Relaxed point defects in NdInO3 (Pnma)

Each is one defect in a periodic cell, named by the atoms that it adds and removes. Nearby atoms may have rearranged, and its site needn't be the most stable one. Unless it was free, the lattice is the bulk crystal's, which may come from another functional.

O in place of one In atom (In15Nd16O49, charge -5), loosely relaxed in r2SCAN:
80
Lattice="0 0 11.2748 -5.9383 -8.1741 5.6374 5.9383 -8.1741 5.6374" pbc="T T T"
Nd -0.422 -2.045 2.839
O 1.224 -3.517 3.861
O -1.769 -3.683 4.568
O -0.156 -6.11 4.943
In 0.119 -4.078 5.619
Nd -2.455 -6.194 5.741
Nd 3.311 -6.568 5.76
O 0.36 -2.034 6.275
O -3.93 -7.745 6.635
O 1.993 -4.587 6.674
O 1.588 -7.422 7.18
O -1.083 -7.615 7.332
O -1.13 -4.575 7.299
O 4.6 -7.828 7.457
O -2.571 -10.234 7.699
O 3.152 -10.264 8.032
In -2.86 -8.198 8.412
Nd 0.349 -5.993 8.392
In -2.86 -12.239 8.458
Nd -0.269 -10.218 8.541
Nd -0.346 -1.986 8.544
In 2.915 -8.122 8.651
O -3.229 -6.145 9.044
O 2.649 -6.066 9.346
O -4.779 -8.677 9.363
O 1.204 -3.54 9.493
O 1.183 -11.698 9.654
O 1.196 -8.809 9.711
O -1.699 -11.566 10.137
O -1.717 -8.688 10.149
O -1.653 -3.639 10.058
O 4.187 -8.758 10.24
O -0.265 -6.14 10.617
O -0.37 -14.198 11.074
Nd 2.645 -10.284 11.139
Nd -3.304 -10.174 11.163
In -5.846 -8.1 11.17
Nd -2.585 -6.103 11.278
In 0.115 -4.13 11.27
In -0.052 -12.166 11.384
In 0.047 -8.187 11.379
Nd 3.499 -6.117 11.512
O 0.225 -2.156 11.953
O 0.362 -10.194 12.105
O -3.926 -7.829 12.08
O 1.888 -12.809 12.291
O 1.914 -7.62 12.293
O 1.855 -4.673 12.413
O 4.82 -7.667 12.834
O -1.276 -7.373 12.839
O -1.177 -4.496 13.017
O -0.933 -12.631 13.317
O -2.538 -10.225 13.34
O 3.269 -10.236 13.381
Nd 0.397 -14.603 13.57
Nd 0.431 -6.079 13.95
In -2.859 -8.147 13.986
In 2.945 -12.265 14.051
In -2.878 -12.286 14.154
In 2.812 -8.284 14.182
In -3.05 -4.212 14.163
Nd -0.372 -10.325 14.355
O 0.63 -8.333 14.546
O 2.797 -6.106 14.745
O -3.408 -6.189 14.826
O -4.62 -8.724 14.927
O 1.366 -11.556 15.319
O 4.603 -8.412 15.359
O -1.788 -8.581 15.854
O -0.22 -14.269 16.018
O -1.821 -11.64 15.972
O 2.295 -8.51 16.337
Nd -3.519 -9.937 16.781
In 0.218 -8.197 16.847
In 0.071 -12.321 16.938
Nd 2.906 -10.489 17.031
O 0.415 -10.24 17.606
O 1.995 -12.67 17.875
O -1.01 -12.886 18.729
Nd 0.077 -14.864 20.228

O in place of one In atom (In15Nd16O49, charge +2, atomic moments summing to 2.6 μB), loosely relaxed in r2SCAN:
80
Lattice="0 0 11.2748 -5.9383 -8.1741 5.6374 5.9383 -8.1741 5.6374" pbc="T T T"
In -2.96 -4.089 2.84
In 2.935 -4.072 2.817
Nd -0.367 -1.96 2.775
O 1.159 -3.451 3.897
O -1.909 -3.67 4.666
O -0.274 -6.08 4.969
O -5.496 -7.63 5.602
In 0.022 -4.015 5.627
In 0.017 -0.025 5.628
In -0.049 -8.15 5.668
Nd -2.555 -5.951 5.68
Nd 3.375 -6.273 5.757
O -4.321 -7.562 6.417
O 0.349 -2.01 6.385
O 1.851 -4.617 6.669
O 1.735 -7.624 6.785
O -1.342 -7.492 7.274
O 4.694 -7.791 7.448
O -1.155 -4.5 7.386
O -2.698 -10.184 7.708
O 3.233 -10.249 7.805
Nd 0.346 -6.043 8.267
In 2.99 -4.132 8.439
In -2.885 -8.202 8.542
In 2.849 -8.224 8.527
Nd -0.366 -10.394 8.571
Nd -0.405 -2.002 8.658
O -3.285 -6.169 9.139
O 2.637 -6.169 9.172
O -4.841 -8.55 9.369
O 1.15 -3.604 9.485
O 1.082 -11.954 9.574
O 1.162 -8.892 9.595
O -1.785 -11.909 10.233
O -1.747 -8.892 10.166
O 4.149 -8.713 10.185
O -1.841 -3.578 10.233
O -0.346 -6.175 10.493
O 0.036 -14.527 10.763
Nd -3.303 -10.333 11.211
Nd 2.629 -10.197 11.226
In -0.005 -8.191 11.246
In 0.004 -4.174 11.224
In 0.008 -12.186 11.406
Nd -2.61 -6.068 11.403
Nd 3.353 -6.111 11.392
O 0.28 -2.126 11.841
O 0.338 -10.204 12.058
O 1.822 -7.657 12.312
O -4.131 -7.61 12.329
O 1.775 -4.621 12.375
O 1.761 -12.819 12.457
O -1.16 -7.591 12.939
O -1.199 -12.977 12.957
O 4.775 -7.641 13.017
O -1.152 -4.595 13.009
O -2.59 -10.257 13.392
O 3.256 -10.184 13.462
Nd 0.362 -14.404 14.03
In -2.895 -8.169 14.019
Nd 0.354 -6.128 14.01
In 2.958 -12.26 14.129
In 2.935 -8.14 14.051
Nd -0.336 -10.186 14.288
O -3.224 -6.154 14.732
O 2.683 -6.117 14.777
O -4.677 -8.738 15.046
O 1.189 -11.687 15.248
O 1.135 -8.591 15.173
O -1.83 -11.755 15.829
O -1.769 -8.716 15.773
O 3.984 -8.576 15.869
O -0.305 -14.301 16.243
Nd -3.387 -10.179 16.712
Nd 2.587 -10.209 16.84
In -0.023 -12.249 16.919
O 0.29 -10.186 17.613
O 1.77 -12.782 18.036
O -1.145 -12.742 18.69
Nd 0.433 -14.319 19.573

O in place of one In atom (In15Nd16O49, charge -2, atomic moments summing to 0.9 μB), loosely relaxed in r2SCAN:
80
Lattice="0 0 11.2748 -5.9383 -8.1741 5.6374 5.9383 -8.1741 5.6374" pbc="T T T"
Nd -0.404 -1.984 2.779
O 1.174 -3.568 3.826
O -1.829 -3.619 4.527
O -0.24 -6.104 4.925
In 0.015 -4.05 5.563
In 0.062 -8.15 5.671
Nd -2.542 -6.148 5.693
Nd 3.361 -6.034 5.855
O 0.292 -2.006 6.231
O -3.902 -7.717 6.663
O 1.814 -4.475 6.747
O 1.732 -7.491 6.854
O -1.134 -4.517 7.336
O -1.103 -7.572 7.364
O 4.708 -7.819 7.562
O -2.607 -10.25 7.721
O 3.175 -10.25 7.834
Nd 0.374 -6.01 8.316
Nd -0.341 -10.319 8.549
In -2.874 -8.187 8.451
In 2.883 -8.181 8.524
Nd -0.294 -2.093 8.486
O -3.239 -6.136 9.127
O 2.618 -6.098 9.204
O -4.794 -8.67 9.396
O 1.157 -3.583 9.513
O 1.164 -11.752 9.617
O 1.17 -8.821 9.61
O -1.72 -8.816 10.128
O -1.752 -3.55 10.139
O -1.819 -11.777 10.225
O 4.048 -8.625 10.298
O -0.317 -6.155 10.547
O -0.281 -14.219 11.002
Nd -3.354 -10.212 11.149
Nd 2.628 -10.267 11.152
In -5.887 -8.11 11.189
In 0 -8.2 11.271
Nd -2.584 -6.096 11.342
In 0.056 -4.134 11.275
In -0.014 -12.164 11.383
Nd 3.405 -6.185 11.374
O 0.326 -2.196 11.98
O 0.363 -10.198 12.096
O -3.941 -7.81 12.082
O 1.875 -12.79 12.336
O 1.784 -7.626 12.354
O 1.818 -4.771 12.404
O 4.796 -7.69 12.958
O -1.11 -7.601 12.994
O -1.176 -4.648 13.008
O -1.142 -12.769 13.143
O -2.585 -10.225 13.348
O 3.298 -10.205 13.418
Nd 0.444 -14.528 13.65
In -2.927 -8.164 13.965
In 2.931 -8.189 14.01
Nd 0.42 -6.09 13.963
In 2.955 -12.268 14.089
In -2.923 -12.219 14.191
Nd -0.374 -10.207 14.331
O -3.392 -6.154 14.729
O 2.796 -6.171 14.835
O -4.715 -8.685 14.922
O 1.19 -11.684 15.203
O 1.282 -8.731 15.253
O 4.571 -8.473 15.501
O -1.741 -8.569 15.772
O -1.83 -11.609 15.93
O -0.299 -14.301 16.058
O 3.908 -8.384 16.735
Nd 2.566 -10.389 16.849
Nd -3.522 -9.893 16.798
In -0.014 -12.35 16.912
O 0.318 -10.217 17.601
O 1.954 -12.614 17.815
O -1.041 -12.876 18.731
In -2.921 -12.274 19.686
In 2.904 -12.315 19.721
Nd 0.165 -14.654 20.148

O in place of one In atom (In15Nd16O49, charge -4, atomic moments summing to 0.9 μB), loosely relaxed in r2SCAN:
80
Lattice="0 0 11.2748 -5.9383 -8.1741 5.6374 5.9383 -8.1741 5.6374" pbc="T T T"
Nd -0.404 -2.045 2.861
O 1.225 -3.543 3.858
O -1.782 -3.693 4.568
O -0.168 -6.113 4.941
In 0.103 -4.086 5.606
Nd -2.476 -6.195 5.733
Nd 3.332 -6.412 5.808
O 0.344 -2.037 6.253
O -3.939 -7.745 6.642
O 1.946 -4.585 6.708
O 1.593 -7.453 7.098
O -1.091 -7.617 7.324
O -1.119 -4.555 7.316
O 4.597 -7.774 7.467
O -2.571 -10.235 7.69
O 3.177 -10.268 8.028
In -2.855 -12.241 8.447
In -2.867 -8.195 8.415
Nd 0.343 -6.02 8.373
Nd -0.273 -10.226 8.518
Nd -0.336 -2.06 8.5
In 2.915 -8.134 8.622
O -3.231 -6.146 9.06
O 2.628 -6.076 9.315
O -4.773 -8.687 9.388
O 1.206 -3.533 9.515
O 1.174 -11.703 9.636
O 1.192 -8.807 9.681
O -1.711 -11.589 10.149
O -1.718 -8.7 10.141
O -1.65 -3.664 10.057
O 4.164 -8.731 10.26
O -0.264 -6.151 10.607
O -0.347 -14.191 11.055
Nd 2.644 -10.291 11.127
Nd -3.312 -10.173 11.149
In -5.863 -8.1 11.189
Nd -2.572 -6.122 11.292
In 0.115 -4.146 11.278
In -0.041 -12.153 11.384
In 0.039 -8.192 11.351
Nd 3.485 -6.114 11.481
O 0.212 -2.177 11.981
O 0.369 -10.183 12.112
O -3.943 -7.825 12.089
O 1.887 -12.802 12.291
O 1.874 -7.596 12.314
O 1.86 -4.686 12.415
O 4.792 -7.681 12.893
O -1.253 -7.431 12.876
O -1.183 -4.539 13.015
O -0.972 -12.64 13.288
O -2.58 -10.223 13.349
O 3.283 -10.234 13.375
Nd 0.403 -14.589 13.585
Nd 0.438 -6.096 13.949
In -2.912 -8.154 13.988
In 2.936 -12.269 14.055
In 2.852 -8.266 14.121
In -2.892 -12.272 14.173
In -3.045 -4.213 14.155
Nd -0.396 -10.3 14.346
O 0.714 -8.354 14.691
O -3.443 -6.187 14.812
O 2.863 -6.115 14.753
O -4.723 -8.694 14.92
O 1.352 -11.543 15.299
O 4.579 -8.519 15.464
O -1.821 -8.573 15.836
O -0.235 -14.275 16.036
O -1.816 -11.634 15.973
O 2.582 -8.453 16.312
Nd -3.551 -9.92 16.788
In 0.206 -8.186 16.847
In 0.082 -12.312 16.917
Nd 2.945 -10.513 17.029
O 0.47 -10.199 17.573
O 1.997 -12.671 17.866
O -0.99 -12.872 18.716
Nd 0.075 -14.773 20.207

Nd in place of one O atom (In16Nd17O47, charge +1), loosely relaxed in r2SCAN:
80
Lattice="0 0 11.2748 -5.9383 -8.1741 5.6374 5.9383 -8.1741 5.6374" pbc="T T T"
Nd -0.401 -2.291 2.935
O 1.145 -3.775 3.907
O -1.786 -3.556 4.558
O -0.351 -6.132 4.986
Nd -2.648 -6.122 5.552
In 0.027 -8.133 5.694
Nd 3.452 -6.129 5.684
In 0.031 -4.13 5.695
In -0.056 -0.145 5.732
O -3.959 -7.937 6.087
O 0.317 -2.153 6.459
O 1.949 -7.619 6.696
O 1.951 -4.643 6.697
O 4.854 -7.693 7.239
O -0.934 -7.559 7.519
O -0.936 -4.707 7.517
O 3.316 -10.265 7.695
O -2.775 -10.143 7.784
In -3.64 -8.217 8.226
Nd 0.969 -6.131 8.307
In 3.092 -8.297 8.384
In -2.952 -12.209 8.474
In 2.814 -12.14 8.557
Nd -0.503 -9.849 8.609
Nd -0.508 -2.412 8.607
Nd -1.847 -6.133 9.047
O 3.204 -6.131 9.037
O 1.054 -11.414 9.412
O 1.227 -8.411 9.523
O 1.222 -3.849 9.52
O -4.928 -9.052 9.705
O -1.798 -11.561 10.141
O 4.178 -8.735 10.134
O -1.866 -8.385 10.282
O -1.869 -3.875 10.288
O -0.268 -14.303 10.433
O -0.257 -6.131 10.699
In -0.004 -12.195 11.115
Nd -3.323 -10.113 11.135
In -0.001 -0.066 11.113
Nd 2.575 -10.169 11.161
In 0.009 -8.141 11.361
Nd 3.334 -6.126 11.437
In 0.007 -4.115 11.363
O 1.971 -12.491 11.747
O 0.287 -10.157 11.959
Nd -2.536 -6.13 12.02
O 0.291 -2.098 11.968
O -4.187 -7.7 12.418
O 1.814 -7.646 12.399
O 1.82 -4.601 12.392
O -1.08 -12.736 12.885
O 4.666 -7.651 12.952
O -1.147 -7.649 13.187
O -1.144 -4.61 13.187
O -2.621 -10.171 13.338
O 3.156 -10.292 13.421
In 2.304 -12.221 13.878
In -2.847 -12.138 14.025
In 2.986 -8.222 14.11
Nd 0.499 -6.128 14.1
Nd -0.157 -14.305 14.248
Nd -0.398 -9.969 14.204
In -3.124 -8.293 14.202
O -3.308 -6.129 14.581
O 2.803 -6.129 14.766
O -4.889 -9.022 15.041
O 1.153 -8.494 15.189
O 1.002 -11.388 15.339
O -1.773 -11.717 15.787
O 4.146 -8.878 15.771
O -1.778 -8.719 15.826
O -0.244 -14.305 16.488
Nd -3.363 -10.269 16.799
Nd 2.61 -10.314 16.768
In -0.057 -12.117 17.009
O 0.321 -10.109 17.737
O 1.75 -12.736 18.052
O -1.27 -12.787 18.595
Nd 0.253 -14.307 19.462

Nd in place of one O atom (In16Nd17O47, charge +3), loosely relaxed in r2SCAN:
80
Lattice="0 0 11.2748 -5.9383 -8.1741 5.6374 5.9383 -8.1741 5.6374" pbc="T T T"
Nd -0.406 -2.304 2.903
O 1.086 -3.825 3.873
O -1.899 -3.592 4.613
O -0.336 -6.149 4.987
Nd -2.657 -6.224 5.561
In 0.065 -8.136 5.68
Nd 3.427 -6.041 5.679
In -0.05 -4.117 5.688
In -0.029 -0.088 5.686
O -3.992 -7.983 6.253
O 0.324 -2.142 6.421
O 1.952 -7.587 6.69
O 1.84 -4.611 6.714
O 4.88 -7.561 7.249
O -1.329 -4.7 7.386
O -0.929 -7.58 7.538
O 3.285 -10.225 7.723
O -2.758 -10.13 7.841
In -3.67 -8.239 8.344
In 3.161 -8.21 8.344
Nd 0.971 -6.133 8.303
In -2.958 -12.206 8.47
In 2.835 -12.158 8.528
Nd -0.469 -9.922 8.596
Nd -0.39 -2.218 8.576
Nd -1.821 -6.198 9.036
O 3.137 -6.083 9.055
O 1.244 -8.445 9.526
O 1.112 -3.85 9.453
O 1.14 -11.482 9.574
O -4.917 -9.137 9.718
O -2.005 -3.901 10.035
O -1.775 -11.616 10.15
O 4.219 -8.69 10.09
O -1.834 -8.433 10.271
O -0.262 -14.28 10.462
O -0.299 -6.145 10.699
Nd 2.594 -10.012 11.003
In 0.038 -12.214 11.213
Nd -3.315 -10.181 11.155
In -0.021 -0.03 11.156
In -0.007 -4.12 11.296
In 0.009 -8.178 11.393
Nd 3.363 -6.101 11.437
O 0.218 -2.115 11.918
O 0.399 -10.205 12.038
Nd -2.575 -6.186 11.999
O 1.837 -4.533 12.335
O -4.197 -7.714 12.439
O 1.797 -7.589 12.402
O 1.669 -13.097 12.462
O -1.229 -12.657 12.852
O 4.701 -7.612 12.947
O -1.169 -4.578 13.1
O 3.337 -10.095 13.209
O -1.135 -7.664 13.196
O -2.624 -10.159 13.361
In 2.672 -11.895 13.803
Nd -0.034 -14.081 14.135
In -2.917 -12.111 14.059
In 2.992 -8.162 14.113
Nd 0.467 -6.072 14.067
In -3.066 -8.281 14.204
Nd -0.396 -10.073 14.254
O -3.293 -6.123 14.58
O 2.757 -6.12 14.762
O 1.061 -11.778 15.125
O -4.818 -8.937 15.121
O 1.253 -8.742 15.257
O -1.741 -11.661 15.769
O 4.166 -8.897 15.751
O -1.783 -8.668 15.89
O -0.225 -14.289 16.403
Nd 2.607 -10.32 16.79
Nd -3.354 -10.243 16.87
In -0.031 -12.172 16.976
O 0.331 -10.157 17.667
O 1.778 -12.712 18.03
O -1.242 -12.756 18.604
Nd 0.258 -14.295 19.503

Nd in place of one O atom (In16Nd17O47, charge +5), loosely relaxed in r2SCAN:
80
Lattice="0 0 11.2748 -5.9383 -8.1741 5.6374 5.9383 -8.1741 5.6374" pbc="T T T"
Nd -0.386 -2.153 3.023
O 1.132 -3.79 3.753
O -1.811 -3.787 4.662
O -0.26 -6.23 4.989
In 0.071 -4.162 5.615
In 0.085 -8.211 5.679
Nd 3.267 -6.002 5.703
Nd -2.573 -6.131 5.788
O 0.314 -2.083 6.072
O -4.202 -7.779 6.644
O 1.852 -7.632 6.755
O 1.823 -4.543 6.767
O 4.575 -7.736 7.141
O -1.18 -7.563 7.365
O -1.033 -4.542 7.463
O -2.485 -10.196 7.605
O 3.243 -10.289 8.093
Nd 0.467 -6.115 8.321
Nd -0.313 -1.975 8.277
In -2.826 -4.133 8.396
In -2.915 -8.122 8.458
In 3.019 -8.079 8.552
Nd -0.207 -10.183 8.82
O 2.739 -6.028 9.212
O -3.512 -6.046 9.291
O -4.687 -8.802 9.396
O 1.095 -3.437 9.534
O 1.245 -11.8 9.597
O 1.231 -8.576 9.554
O -1.767 -11.658 10.11
O 4.225 -8.72 10.155
O -1.751 -8.6 10.218
O -2.649 -3.721 10.45
O -0.361 -14.234 10.547
O -0.287 -6.079 10.533
Nd 2.696 -10.264 11.048
Nd -3.28 -10.176 11.198
In -5.824 -8.174 11.16
In 0.029 -12.276 11.281
In 0.129 -8.082 11.275
In 0.002 -4.137 11.267
Nd 3.481 -6.128 11.416
Nd -2.447 -6.368 11.454
O 0.352 -10.188 11.762
O -0.179 -2.045 11.908
O 2.061 -4.233 12.088
O -4 -7.926 12.296
O 1.797 -7.496 12.415
O 1.725 -12.877 12.541
O -1.214 -12.87 12.894
O 4.835 -7.711 12.903
O -1.117 -4.712 12.979
O -1.043 -7.808 13.141
O 3.258 -10.288 13.316
O -2.628 -10.227 13.441
Nd 0.261 -14.528 13.762
Nd -0.314 -10.015 13.958
In 2.964 -8.228 14.021
In -2.888 -12.219 14.14
Nd 0.422 -6.101 14.074
In -2.942 -8.232 14.177
In -2.911 -4.241 14.152
O 2.759 -6.135 14.678
O -3.234 -6.287 14.907
O -4.835 -8.652 15.101
O 1.26 -8.885 15.262
O -1.124 -11.785 15.454
O 4.267 -8.781 15.551
O -0.243 -14.416 16.044
O -1.781 -9.041 16.039
Nd 0.961 -12.574 16.449
In 5.816 -8.044 16.742
Nd -3.927 -10.013 16.83
Nd 3.002 -9.824 17.133
In -1.311 -10.932 17.305
O 0.605 -10.304 17.715
O 1.863 -13.25 18.259
O -1.078 -12.746 18.432
Nd 0.338 -14.379 19.622
In -2.91 -12.262 19.69

Nd in place of one O atom (In16Nd17O47, charge +2, atomic moments summing to 0.7 μB), loosely relaxed in r2SCAN:
80
Lattice="0 0 11.2748 -5.9383 -8.1741 5.6374 5.9383 -8.1741 5.6374" pbc="T T T"
Nd -0.41 -2.307 2.928
O 1.101 -3.819 3.881
O -1.915 -3.63 4.655
O -0.336 -6.146 4.979
Nd -2.656 -6.167 5.556
In 0.044 -8.139 5.676
Nd 3.427 -6.077 5.683
In -0.02 -4.125 5.694
In -0.023 -0.093 5.663
O -3.97 -7.968 6.144
O 0.319 -2.138 6.414
O 1.96 -7.614 6.694
O 1.868 -4.631 6.709
O 4.903 -7.569 7.268
O -0.911 -7.601 7.516
O -1.143 -4.71 7.463
O 3.299 -10.229 7.71
O -2.746 -10.142 7.79
In -3.662 -8.236 8.256
Nd 0.96 -6.14 8.291
In 3.162 -8.223 8.369
In -2.956 -12.207 8.459
In 2.821 -12.14 8.543
Nd -0.47 -9.883 8.601
Nd -0.429 -2.279 8.57
O 3.138 -6.097 9.049
Nd -1.808 -6.217 9.056
O 1.252 -8.427 9.534
O 1.157 -3.814 9.488
O 1.135 -11.432 9.558
O -4.898 -9.118 9.69
O -1.781 -11.575 10.119
O 4.206 -8.758 10.108
O -1.918 -3.864 10.2
O -1.828 -8.426 10.266
O -0.294 -14.287 10.433
O -0.275 -6.127 10.736
Nd -3.308 -10.142 11.145
Nd 2.579 -10.065 11.091
In -0.017 -0.032 11.144
In 0.002 -12.197 11.167
In -0.011 -4.091 11.327
In 0.011 -8.155 11.383
Nd 3.35 -6.115 11.422
O 0.335 -10.177 12.001
Nd -2.558 -6.129 12.005
O 0.265 -2.084 11.968
O 1.665 -12.973 12.284
O -4.174 -7.703 12.397
O 1.819 -7.629 12.399
O 1.825 -4.565 12.354
O -1.22 -12.675 12.84
O 4.689 -7.656 12.923
O -1.144 -7.647 13.189
O -1.164 -4.573 13.166
O 3.25 -10.2 13.32
O -2.635 -10.161 13.357
In 2.619 -12.055 13.918
In -2.905 -12.122 14.048
Nd 0.006 -14.077 14.121
In 2.996 -8.183 14.114
Nd 0.479 -6.091 14.072
Nd -0.398 -10.04 14.231
In -3.084 -8.275 14.192
O -3.308 -6.121 14.581
O 2.77 -6.125 14.761
O -4.876 -8.917 15.05
O 1.012 -11.643 15.205
O 1.223 -8.665 15.239
O -1.759 -11.684 15.773
O 4.157 -8.882 15.767
O -1.775 -8.697 15.846
O -0.236 -14.3 16.379
Nd 2.589 -10.298 16.785
Nd -3.357 -10.249 16.824
In -0.053 -12.161 16.992
O 0.32 -10.148 17.688
O 1.748 -12.719 18.058
O -1.257 -12.809 18.595
Nd 0.253 -14.34 19.489

Nd in place of one O atom (In16Nd17O47, charge +4, atomic moments summing to 0.7 μB), loosely relaxed in r2SCAN:
80
Lattice="0 0 11.2748 -5.9383 -8.1741 5.6374 5.9383 -8.1741 5.6374" pbc="T T T"
Nd -0.401 -2.165 3.049
O 1.163 -3.753 3.825
O -1.824 -3.78 4.697
O -0.239 -6.204 4.963
In 0.073 -4.164 5.642
In 0.056 -8.193 5.688
Nd 3.226 -6.023 5.666
Nd -2.574 -6.126 5.8
O 0.306 -2.085 6.117
O -4.207 -7.741 6.682
O 1.837 -7.637 6.779
O 1.827 -4.545 6.809
O 4.568 -7.724 7.162
O -1.187 -7.528 7.374
O -1.033 -4.524 7.491
O -2.471 -10.187 7.554
O 3.215 -10.286 8.101
Nd 0.491 -6.08 8.344
Nd -0.319 -1.993 8.316
In -2.839 -4.14 8.401
In -2.938 -8.137 8.452
In 3.02 -8.068 8.572
Nd -0.225 -10.206 8.698
O 2.779 -6.005 9.249
O -3.546 -6.013 9.321
O -4.694 -8.822 9.425
O 1.203 -8.577 9.508
O 1.219 -11.798 9.576
O 1.061 -3.463 9.568
O -1.755 -11.624 10.065
O 4.216 -8.743 10.166
O -1.787 -8.596 10.217
O -0.375 -14.246 10.534
O -0.308 -6.084 10.534
O -2.503 -3.715 10.467
Nd 2.667 -10.264 11.059
Nd -3.283 -10.198 11.208
In -5.835 -8.182 11.172
In 0.105 -8.094 11.221
In -0.152 -4.105 11.248
In -0.005 -12.27 11.253
Nd -2.437 -6.421 11.509
Nd 3.427 -6.13 11.482
O 0.343 -10.191 11.728
O -0.21 -2.033 11.951
O -4.009 -7.958 12.327
O 1.816 -4.405 12.257
O 1.788 -7.598 12.404
O 1.717 -12.858 12.516
O -1.313 -12.944 12.77
O 4.828 -7.73 12.914
O -1.158 -4.694 13.027
O -1.05 -7.738 13.102
O 3.21 -10.292 13.351
O -2.553 -10.231 13.441
Nd 0.192 -14.43 13.794
Nd -0.185 -9.893 13.928
In 2.996 -8.213 14.04
Nd 0.471 -6.042 14.012
In -2.799 -12.195 14.165
In -2.929 -8.256 14.209
In -2.921 -4.253 14.193
O 2.812 -6.108 14.61
O -3.261 -6.308 14.946
O -0.637 -11.809 15.127
O -4.824 -8.685 15.134
O 1.324 -8.785 15.309
O 4.283 -8.767 15.584
O -1.746 -9.005 15.972
O -0.267 -14.414 16.096
Nd 1.065 -12.615 16.456
Nd -3.947 -10.059 16.885
In -1.33 -11.051 17.034
Nd 2.987 -9.799 17.146
O 0.554 -10.335 17.633
O 1.886 -13.29 18.314
O -1.087 -12.748 18.41
Nd 0.325 -14.391 19.627
In -2.909 -12.204 19.656
In -0.096 -16.211 22.419

In in place of one O atom (In17Nd16O47, charge +1), loosely relaxed in r2SCAN:
80
Lattice="0 0 11.2748 -5.9383 -8.1741 5.6374 5.9383 -8.1741 5.6374" pbc="T T T"
Nd -0.368 -2.077 2.938
O 1.193 -3.56 3.894
O -1.764 -3.655 4.481
O -0.258 -6.136 4.922
In 0.018 -4.1 5.607
In 0.067 -8.122 5.684
Nd -2.55 -6.152 5.729
Nd 3.332 -6.03 5.709
O 0.252 -2.042 6.242
O -4.113 -7.788 6.603
O 1.84 -7.455 6.742
O 1.866 -4.472 6.684
O 0.561 -9.843 6.865
O 4.698 -7.65 7.226
O -1.189 -7.471 7.319
O -1.178 -4.506 7.352
O -2.411 -10.278 7.546
O 3.298 -10.247 7.836
Nd 0.371 -6.014 8.323
In -2.863 -8.265 8.377
In 2.972 -8.13 8.442
In -2.965 -12.247 8.483
Nd -0.458 -2.085 8.468
Nd -0.281 -10.205 8.944
O -3.211 -6.288 9.115
O 2.655 -6.124 9.15
O -4.713 -8.753 9.424
O 1.006 -3.617 9.43
O 1.234 -11.838 9.547
O 1.321 -8.722 9.657
O 4.23 -8.748 10.087
O -1.755 -8.719 10.227
O -1.819 -3.51 10.176
O -1.821 -11.764 10.281
O -0.306 -14.295 10.536
O -0.277 -6.173 10.554
Nd 2.723 -10.272 11.073
Nd -3.367 -10.217 11.238
In -5.898 -8.172 11.193
In -0.059 -4.118 11.24
In 0.049 -12.325 11.308
In 0.126 -8.134 11.306
Nd -2.518 -6.337 11.339
Nd 3.391 -6.015 11.372
O 0.379 -10.241 11.825
O 0.115 -2.032 11.934
O 1.83 -12.919 12.307
O -4.04 -7.835 12.291
O 1.808 -7.518 12.417
O 1.703 -4.574 12.435
O 4.799 -7.614 12.917
O -1.21 -4.74 12.928
O -1.03 -7.828 13.108
O -1.005 -12.696 13.178
O 3.2 -10.202 13.324
O -2.598 -10.248 13.454
Nd 0.45 -14.536 13.775
In 2.969 -8.16 14.049
Nd 0.397 -6.089 13.959
In -2.948 -4.167 14.027
In -2.954 -12.272 14.113
In 2.909 -12.28 14.092
Nd -0.303 -10.15 14.051
In -2.928 -8.221 14.131
O -3.241 -6.22 14.766
O 2.654 -6.14 14.804
O -4.81 -8.737 15.093
O 1.246 -8.872 15.285
O 4.153 -8.701 15.711
O -1.722 -8.906 15.885
O -0.23 -14.359 16.024
In 0.933 -12.572 16.043
O -2.379 -11.936 16.095
Nd -3.656 -10.155 16.716
In 5.881 -8.151 16.79
Nd 2.756 -10.089 16.908
In -0.84 -11.203 17.342
O 1.867 -13.006 17.941
O -1.193 -12.802 18.724
Nd 0.395 -14.306 19.535

In in place of one O atom (In17Nd16O47, charge +3), loosely relaxed in r2SCAN:
80
Lattice="0 0 11.2748 -5.9383 -8.1741 5.6374 5.9383 -8.1741 5.6374" pbc="T T T"
Nd -0.383 -2.148 2.941
O 1.127 -3.656 3.899
O -1.883 -3.625 4.644
O -0.36 -6.136 5.021
Nd -2.687 -6.133 5.627
In -0.014 -0.026 5.64
In -0.042 -8.161 5.685
Nd 3.402 -6.13 5.693
In -0.042 -4.107 5.68
O 0.292 -2.095 6.348
O 1.832 -7.637 6.711
O 1.834 -4.626 6.708
O -4.185 -7.595 6.787
O 4.763 -7.618 7.317
O -1.229 -7.567 7.516
O -1.226 -4.682 7.512
O -2.615 -10.349 7.634
O 3.275 -10.224 7.781
Nd 0.715 -6.131 8.242
In -3.146 -8.525 8.35
In 3.043 -8.191 8.432
In 2.914 -12.198 8.513
Nd -0.364 -10.204 8.582
Nd -0.363 -2.066 8.578
In -2.112 -6.109 8.981
O 2.827 -6.134 9.14
O 1.16 -8.599 9.499
O 1.151 -3.676 9.493
O 1.164 -11.659 9.594
O -4.801 -8.811 9.563
O -1.866 -8.731 10.141
O 4.184 -8.729 10.139
O -1.867 -3.522 10.122
O -1.817 -11.741 10.168
O -0.522 -6.132 10.421
O -0.234 -14.305 10.58
Nd 2.562 -10.106 11.066
Nd -3.354 -10.274 11.201
In -0.06 -4.108 11.25
In -0.012 -12.227 11.278
In -0.052 -8.158 11.253
In -0.014 -0.037 11.277
Nd 3.376 -6.121 11.412
Nd -2.648 -6.151 11.898
O 0.301 -10.188 11.986
O 0.287 -2.079 11.986
O 1.754 -7.601 12.319
O 1.772 -4.624 12.305
O 1.753 -12.844 12.427
O -4.205 -7.725 12.447
O -1.172 -12.817 12.96
O 4.74 -7.611 12.963
O -1.175 -4.614 13.048
O -1.175 -7.663 13.06
O 3.326 -10.075 13.253
O -2.667 -10.221 13.421
Nd 0.291 -14.305 13.944
In 2.778 -11.886 13.975
In -2.896 -12.249 14.074
In 2.952 -8.134 14.067
Nd 0.393 -6.129 14.059
In 2.955 -4.122 14.074
Nd -0.389 -10.11 14.216
In -3.03 -8.25 14.165
O -3.268 -6.136 14.641
O 2.681 -6.128 14.766
O 1.13 -11.624 15.198
O -4.775 -8.792 15.241
O 1.136 -8.617 15.182
O -1.765 -11.724 15.793
O 4.124 -8.694 15.793
O -1.878 -8.658 15.922
O -0.206 -14.306 16.207
Nd -3.384 -10.345 16.724
Nd 2.59 -10.158 16.834
In -0.006 -12.237 16.917
O 0.3 -10.17 17.633
O 1.745 -12.733 18.07
O -1.186 -12.809 18.613
Nd 0.289 -14.306 19.611
